Relaxed structures: Ce(111) on YF3(111) (β-YF3 structure)

The metal film is strained to fit the substrate, and the learned potential PET-MAD placed it. DFT then relaxed the substrate's upper half and the film's two nearest planes, with the rest of the film rigid.

The substrate's slab alone (72 F and 24 Y atoms), relaxed in r2SCAN+rVV10:
96
Lattice="2.4516 7.7232 0 -12.9627 7.7232 0 0 0 30.365" pbc="T T F"
F -8.694 6.795 5.5
F -0.987 6.795 5.5
F -11.909 9.052 5.818
F -4.202 9.052 5.818
F -0.97 3.662 6.091
F -3.184 5.338 6.112
F -6.226 11.386 6.091
F -8.44 13.062 6.112
Y -10.653 7.451 6.529
Y -2.945 7.451 6.529
F -8.822 8.984 6.56
F -1.115 8.984 6.56
F -5.092 3.462 6.693
F -10.348 11.185 6.693
Y -7.254 7.324 7.004
Y 0.453 7.324 7.004
Y -2.931 3.373 7.166
Y -8.186 11.096 7.166
F -1.231 1.601 7.388
F -5.026 6.955 7.369
F -6.487 9.325 7.388
F -10.282 14.678 7.369
Y 0.62 2.959 7.475
Y -4.636 10.682 7.475
F -6.847 5.274 7.773
F 0.86 5.274 7.773
F -9.194 6.739 8.098
F -1.487 6.739 8.098
F -10.951 8.944 8.188
F -3.244 8.944 8.188
F -1.248 3.982 8.595
F -6.503 11.705 8.595
F -3.597 4.926 8.676
F -8.853 12.649 8.676
F -3.288 2.166 9.217
F -6.89 7.483 9.17
F 0.817 7.483 9.17
F -8.543 9.89 9.217
F -5.745 3.548 9.325
F -11 11.271 9.325
Y -5.464 5.787 9.659
Y -10.72 13.51 9.659
F 0.08 1.859 9.787
F -5.176 9.582 9.787
F -11.321 7.111 9.885
F -3.614 7.111 9.885
Y -1.919 5.577 10.059
Y -7.174 13.301 10.059
Y -10.697 9.302 10.375
Y -2.99 9.302 10.375
F -7.43 5.317 10.629
F 0.277 5.317 10.629
F -8.992 7.761 10.596
F -1.285 7.761 10.596
Y -1.881 1.395 10.816
Y -7.136 9.118 10.816
F -1.585 3.598 11.156
F -6.84 11.321 11.156
F -4.062 4.945 11.255
F -5.725 7.387 11.299
F 1.982 7.387 11.299
F -9.317 12.669 11.255
F -9.019 9.959 11.784
F -1.312 9.959 11.784
F -11.381 10.891 11.873
F -3.674 10.891 11.873
F -9.351 5.908 12.283
F -1.644 5.908 12.283
F -11.125 8.141 12.361
F -3.418 8.141 12.361
F -0.513 1.879 12.712
F -5.769 9.602 12.712
Y -0.274 4.183 13.036
Y -5.529 11.906 13.036
F -6.135 5.537 13.074
F 1.572 5.537 13.074
F -7.584 7.918 13.117
F 0.124 7.918 13.117
Y -4.436 3.765 13.304
Y -9.691 11.488 13.304
Y -5.356 7.541 13.453
Y 2.351 7.541 13.453
F -2.274 3.677 13.788
F -7.53 11.401 13.788
F -3.791 5.882 13.887
Y -9.668 7.421 13.922
Y -1.961 7.421 13.922
F -9.046 13.605 13.887
F -9.432 9.53 14.356
F -1.725 9.53 14.356
F -11.64 11.208 14.4
F -3.933 11.208 14.4
F -8.424 5.815 14.663
F -0.717 5.815 14.663
F -11.624 8.066 14.96
F -3.917 8.066 14.961

The strained film alone (52 Ce atoms), relaxed in r2SCAN+rVV10:
52
Lattice="2.4516 7.7232 0 -12.9627 7.7232 0 0 0 30.365" pbc="T T F"
Ce -1.069 2.637 17.548
Ce -4.447 3.247 17.535
Ce 0.875 5.013 17.534
Ce -2.498 5.599 17.539
Ce -5.877 6.209 17.535
Ce -9.253 6.802 17.532
Ce -0.577 8.005 17.526
Ce -3.937 8.588 17.541
Ce -7.306 9.173 17.541
Ce -10.672 9.773 17.543
Ce -5.348 11.554 17.537
Ce -8.716 12.141 17.538
Ce -10.168 15.128 17.53
Ce -0.593 0.382 19.965
Ce -2.002 3.354 19.989
Ce -5.37 3.958 19.973
Ce -0.061 5.744 19.958
Ce -3.431 6.329 19.966
Ce -6.807 6.927 19.966
Ce -10.183 7.513 19.966
Ce -1.506 8.708 19.96
Ce -4.869 9.295 19.978
Ce -8.231 9.893 19.978
Ce -11.595 10.487 19.983
Ce -6.287 12.271 19.969
Ce -9.655 12.866 19.966
Ce -2.447 1.656 22.571
Ce -0.507 4.033 22.571
Ce -3.876 4.627 22.571
Ce -7.244 5.221 22.571
Ce 1.433 6.409 22.571
Ce -1.936 7.003 22.571
Ce -5.304 7.597 22.571
Ce -8.673 8.191 22.571
Ce -12.041 8.785 22.571
Ce -3.364 9.973 22.571
Ce -6.733 10.568 22.571
Ce -10.101 11.162 22.571
Ce -8.161 13.538 22.571
Ce -0.678 2.25 25.239
Ce -4.046 2.844 25.239
Ce 1.262 4.627 25.239
Ce -2.106 5.221 25.239
Ce -5.475 5.815 25.239
Ce -8.843 6.409 25.239
Ce -0.166 7.597 25.239
Ce -3.535 8.191 25.239
Ce -6.903 8.785 25.239
Ce -10.272 9.379 25.239
Ce -4.963 11.162 25.239
Ce -8.332 11.756 25.239
Ce -9.76 14.726 25.239
